Relaxed structures from a DFT study of SiMe2(NMe2)2 adsorbed on bare Ir(111)

They can include metastable forms and reference structures, such as a clean host or a free molecule. Learned potentials proposed many of the starting structures, and made any amorphous part.

A slab (C6H18Ir64N2Si), relaxed in r2SCAN+rVV10 with the first 32 atoms held:
91
Lattice="10.8437 0 0 -5.4218 9.3909 0 0 0 28" pbc="T T F"
Ir 0 1.565 5
Ir 2.711 1.565 5
Ir 5.422 1.565 5
Ir 8.133 1.565 5
Ir -1.355 3.913 5
Ir 1.355 3.913 5
Ir 4.066 3.913 5
Ir 6.777 3.913 5
Ir -2.711 6.261 5
Ir 0 6.261 5
Ir 2.711 6.261 5
Ir 5.422 6.261 5
Ir -4.066 8.608 5
Ir -1.355 8.608 5
Ir 1.355 8.608 5
Ir 4.066 8.608 5
Ir 1.355 0.783 7.213
Ir 4.066 0.783 7.213
Ir 6.777 0.783 7.213
Ir 9.488 0.783 7.213
Ir 0 3.13 7.213
Ir 2.711 3.13 7.213
Ir 5.422 3.13 7.213
Ir 8.133 3.13 7.213
Ir -1.355 5.478 7.213
Ir 1.355 5.478 7.213
Ir 4.066 5.478 7.213
Ir 6.777 5.478 7.213
Ir -2.711 7.826 7.213
Ir 0 7.826 7.213
Ir 2.711 7.826 7.213
Ir 5.422 7.826 7.213
Ir -1.346 2.347 9.381
Ir 4.068 2.347 9.383
Ir 6.783 2.344 9.385
Ir 1.361 2.362 9.413
Ir -2.7 4.693 9.383
Ir 0.014 4.697 9.447
Ir 2.699 4.689 9.416
Ir 5.424 4.692 9.384
Ir -4.058 7.038 9.381
Ir -1.335 7.032 9.413
Ir 1.35 7.028 9.416
Ir 4.067 7.036 9.385
Ir -5.415 9.388 9.38
Ir -2.705 9.388 9.381
Ir 0.006 9.385 9.383
Ir 2.717 9.385 9.384
Ir -0.007 1.544 11.543
Ir 2.727 1.542 11.547
Ir -2.733 6.257 11.546
Ir -1.363 8.628 11.547
Ir 1.372 8.625 11.548
Ir 5.432 1.565 11.558
Ir 8.133 1.562 11.562
Ir -1.38 3.895 11.552
Ir 4.097 3.91 11.55
Ir 6.779 3.907 11.559
Ir 2.733 6.269 11.559
Ir 5.428 6.259 11.557
Ir -4.065 8.604 11.56
Ir 4.074 8.609 11.56
Ir 1.369 3.891 11.71
Ir -0.004 6.276 11.711
H 3.369 6.401 13.915
H 0.522 1.829 13.982
N 1.39 3.753 13.984
N -0.123 6.368 13.981
H -2.225 6.555 13.969
H 2.802 2.186 14.084
H 3.524 3.8 14.081
H 0.957 8.21 14.064
H -0.803 8.363 14.087
H -0.643 3.134 14.203
H -1.661 4.902 14.207
C 0.357 2.798 14.469
C 2.691 3.207 14.464
C -1.464 5.94 14.465
C 0.039 7.771 14.459
Si 1.194 5.385 14.738
C 2.808 6.287 14.849
H 2.65 7.288 15.256
H -1.545 6.09 15.546
H 0.441 2.664 15.553
H 2.716 3.182 15.562
H 3.449 5.744 15.55
H 0.042 7.805 15.557
C 0.68 5.094 16.52
H -0.264 4.568 16.651
H 1.456 4.523 17.036
H 0.603 6.053 17.039

A slab (C6H18Ir64N2Si), relaxed in r2SCAN+rVV10 with the first 32 atoms held:
91
Lattice="10.8437 0 0 -5.4218 9.3909 0 0 0 28" pbc="T T F"
Ir 0 1.565 5
Ir 2.711 1.565 5
Ir 5.422 1.565 5
Ir 8.133 1.565 5
Ir -1.355 3.913 5
Ir 1.355 3.913 5
Ir 4.066 3.913 5
Ir 6.777 3.913 5
Ir -2.711 6.261 5
Ir 0 6.261 5
Ir 2.711 6.261 5
Ir 5.422 6.261 5
Ir -4.066 8.608 5
Ir -1.355 8.608 5
Ir 1.355 8.608 5
Ir 4.066 8.608 5
Ir 1.355 0.783 7.213
Ir 4.066 0.783 7.213
Ir 6.777 0.783 7.213
Ir 9.488 0.783 7.213
Ir 0 3.13 7.213
Ir 2.711 3.13 7.213
Ir 5.422 3.13 7.213
Ir 8.133 3.13 7.213
Ir -1.355 5.478 7.213
Ir 1.355 5.478 7.213
Ir 4.066 5.478 7.213
Ir 6.777 5.478 7.213
Ir -2.711 7.826 7.213
Ir 0 7.826 7.213
Ir 2.711 7.826 7.213
Ir 5.422 7.826 7.213
Ir 5.427 0.002 9.404
Ir -1.35 2.344 9.392
Ir 1.36 2.345 9.391
Ir 4.074 2.342 9.398
Ir 6.781 2.343 9.397
Ir -2.705 4.694 9.388
Ir 0.006 4.692 9.391
Ir 2.717 4.693 9.39
Ir 5.427 4.692 9.397
Ir -4.064 7.039 9.401
Ir -1.348 7.04 9.386
Ir 1.362 7.041 9.39
Ir 4.075 7.04 9.399
Ir -5.416 9.385 9.393
Ir -2.703 9.389 9.39
Ir 2.714 9.389 9.391
Ir 0.005 1.562 11.566
Ir 2.703 1.559 11.563
Ir 5.431 1.563 11.595
Ir 8.151 1.562 11.565
Ir -1.349 3.91 11.565
Ir 1.36 3.909 11.566
Ir 4.06 3.917 11.558
Ir 6.79 3.911 11.556
Ir -2.696 6.258 11.56
Ir 0.003 6.258 11.565
Ir 2.704 6.255 11.564
Ir 5.425 6.254 11.591
Ir -4.06 8.611 11.565
Ir -1.356 8.599 11.563
Ir 1.367 8.595 11.565
Ir 4.069 8.613 11.567
H 5.533 1.657 13.456
H 5.311 6.095 13.569
H -2.52 4.576 14.255
H 4.394 2.598 14.477
H 7.781 1.021 14.556
C 5.18 1.855 14.568
H 6.756 6.392 14.577
C 5.693 6.179 14.655
H 4.78 0.872 14.84
H 3.405 4.725 14.777
H 5.155 7.053 15.041
N 6.265 2.258 15.348
C -2.551 4.438 15.341
N 5.41 4.998 15.388
C 7.278 1.227 15.513
H -1.792 3.691 15.587
C 3.999 4.832 15.695
H -2.25 5.377 15.813
H 6.824 0.293 15.863
Si 6.621 3.882 15.92
H 8.034 1.537 16.236
H 3.615 5.702 16.241
H 3.839 3.945 16.311
C 6.581 3.771 17.786
H 5.576 3.546 18.148
H 7.244 2.985 18.156
H 6.899 4.715 18.234

A slab (C6H18Ir64N2Si), relaxed in rev-vdW-DF2 with the first 32 atoms held:
91
Lattice="10.9141 0 0 -5.4571 9.4519 0 0 0 28.182" pbc="T T F"
Ir 0 1.575 5.033
Ir 2.729 1.575 5.033
Ir 5.457 1.575 5.033
Ir 8.186 1.575 5.033
Ir -1.364 3.938 5.033
Ir 1.364 3.938 5.033
Ir 4.092 3.938 5.033
Ir 6.821 3.938 5.033
Ir -2.729 6.302 5.033
Ir 0 6.302 5.033
Ir 2.729 6.302 5.033
Ir 5.457 6.302 5.033
Ir -4.092 8.664 5.033
Ir -1.364 8.664 5.033
Ir 1.364 8.664 5.033
Ir 4.092 8.664 5.033
Ir 1.364 0.788 7.26
Ir 4.092 0.788 7.26
Ir 6.821 0.788 7.26
Ir 9.55 0.788 7.26
Ir 0 3.15 7.26
Ir 2.729 3.15 7.26
Ir 5.457 3.15 7.26
Ir 8.186 3.15 7.26
Ir -1.364 5.514 7.26
Ir 1.364 5.514 7.26
Ir 4.092 5.514 7.26
Ir 6.821 5.514 7.26
Ir -2.729 7.877 7.26
Ir 0 7.877 7.26
Ir 2.729 7.877 7.26
Ir 5.457 7.877 7.26
Ir -1.356 2.362 9.442
Ir 4.094 2.363 9.444
Ir 6.826 2.36 9.446
Ir -2.719 4.724 9.444
Ir 5.459 4.723 9.444
Ir -4.086 7.085 9.442
Ir 4.093 7.082 9.446
Ir -5.451 9.449 9.441
Ir -2.724 9.45 9.442
Ir 0.005 9.447 9.444
Ir 2.734 9.447 9.445
Ir 1.368 2.379 9.474
Ir 0.014 4.729 9.508
Ir 2.716 4.719 9.477
Ir -1.344 7.077 9.474
Ir 1.357 7.075 9.477
Ir -0.008 1.554 11.618
Ir 2.743 1.553 11.622
Ir 5.466 1.576 11.633
Ir 8.185 1.573 11.638
Ir -1.39 3.922 11.627
Ir 4.122 3.937 11.626
Ir 6.822 3.934 11.635
Ir -2.751 6.299 11.621
Ir 2.749 6.309 11.633
Ir 5.462 6.301 11.633
Ir -4.093 8.661 11.636
Ir -1.373 8.684 11.623
Ir 1.379 8.682 11.622
Ir 4.099 8.665 11.635
Ir 1.376 3.917 11.784
Ir -0.004 6.317 11.786
H 3.301 6.599 13.995
H 0.491 1.853 14.066
N 1.392 3.773 14.084
N -0.119 6.41 14.086
H -2.229 6.611 14.07
H 2.786 2.178 14.168
H 3.536 3.791 14.175
H 0.987 8.248 14.168
H -0.783 8.422 14.169
H -0.662 3.184 14.289
H -1.67 4.942 14.299
C 0.339 2.829 14.562
C 2.689 3.204 14.56
C -1.466 5.985 14.567
C 0.053 7.817 14.558
Si 1.208 5.418 14.845
C 2.822 6.339 14.954
H 3.539 5.73 15.527
H 2.662 7.276 15.509
H 0.414 2.685 15.653
H 2.717 3.169 15.667
H -1.55 6.127 15.658
H 0.043 7.86 15.664
C 0.699 5.126 16.64
H -0.248 4.588 16.776
H 1.488 4.559 17.157
H 0.615 6.094 17.158

A slab (C6H18Ir64N2Si), relaxed in vdW-DF2 with the first 32 atoms held:
91
Lattice="11.2731 0 0 -5.6365 9.7628 0 0 0 29.1088" pbc="T T F"
Ir 0 1.627 5.198
Ir 2.818 1.627 5.198
Ir 5.637 1.627 5.198
Ir 8.455 1.627 5.198
Ir -1.409 4.068 5.198
Ir 1.409 4.068 5.198
Ir 4.227 4.068 5.198
Ir 7.045 4.068 5.198
Ir -2.818 6.509 5.198
Ir 0 6.509 5.198
Ir 2.818 6.509 5.198
Ir 5.637 6.509 5.198
Ir -4.227 8.949 5.198
Ir -1.409 8.949 5.198
Ir 1.409 8.949 5.198
Ir 4.227 8.949 5.198
Ir 1.409 0.814 7.499
Ir 4.227 0.814 7.499
Ir 7.045 0.814 7.499
Ir 9.864 0.814 7.499
Ir 0 3.254 7.499
Ir 2.818 3.254 7.499
Ir 5.637 3.254 7.499
Ir 8.455 3.254 7.499
Ir -1.409 5.695 7.499
Ir 1.409 5.695 7.499
Ir 4.227 5.695 7.499
Ir 7.045 5.695 7.499
Ir -2.818 8.136 7.499
Ir 0 8.136 7.499
Ir 2.818 8.136 7.499
Ir 5.637 8.136 7.499
Ir 2.819 -0.001 9.748
Ir -1.405 2.44 9.749
Ir -4.225 7.322 9.749
Ir -5.634 9.761 9.748
Ir 8.457 -0.001 9.752
Ir 4.226 2.442 9.753
Ir 7.047 2.439 9.755
Ir 1.41 2.455 9.781
Ir -2.815 4.882 9.75
Ir 0.005 4.884 9.798
Ir 2.807 4.877 9.779
Ir 5.637 4.88 9.751
Ir -1.396 7.315 9.778
Ir 1.401 7.313 9.778
Ir 4.228 7.32 9.751
Ir 0.002 9.76 9.753
Ir -0.008 1.611 12.003
Ir 2.83 1.61 12.009
Ir 5.641 1.628 12.02
Ir 8.454 1.626 12.021
Ir -1.433 4.054 12.006
Ir 4.25 4.068 12.01
Ir 7.045 4.066 12.019
Ir -2.838 6.507 12.005
Ir 2.839 6.519 12.007
Ir 5.641 6.509 12.017
Ir -4.227 8.948 12.018
Ir -1.416 8.966 12.009
Ir 1.42 8.964 12.007
Ir 4.231 8.952 12.018
Ir 1.414 4.059 12.119
Ir 0.002 6.515 12.12
H 3.193 6.753 14.629
H 0.497 2.035 14.721
H -2.23 6.732 14.716
H 2.793 2.357 14.795
H -0.813 8.57 14.795
N 1.396 3.954 14.887
H 3.541 3.951 14.888
N -0.118 6.565 14.887
H 0.943 8.43 14.884
H -0.657 3.338 14.973
H -1.669 5.087 14.981
C 0.326 2.97 15.258
C 2.718 3.343 15.259
C -1.503 6.125 15.259
C 0.007 8.016 15.257
C 2.823 6.53 15.633
Si 1.2 5.585 15.656
H 3.597 5.958 16.152
H 2.709 7.48 16.162
H 0.338 2.756 16.335
H 2.812 3.22 16.348
H -1.686 6.249 16.335
H -0.05 8.16 16.347
C 0.737 5.317 17.48
H -0.198 4.773 17.625
H 1.528 4.76 17.991
H 0.642 6.281 17.99
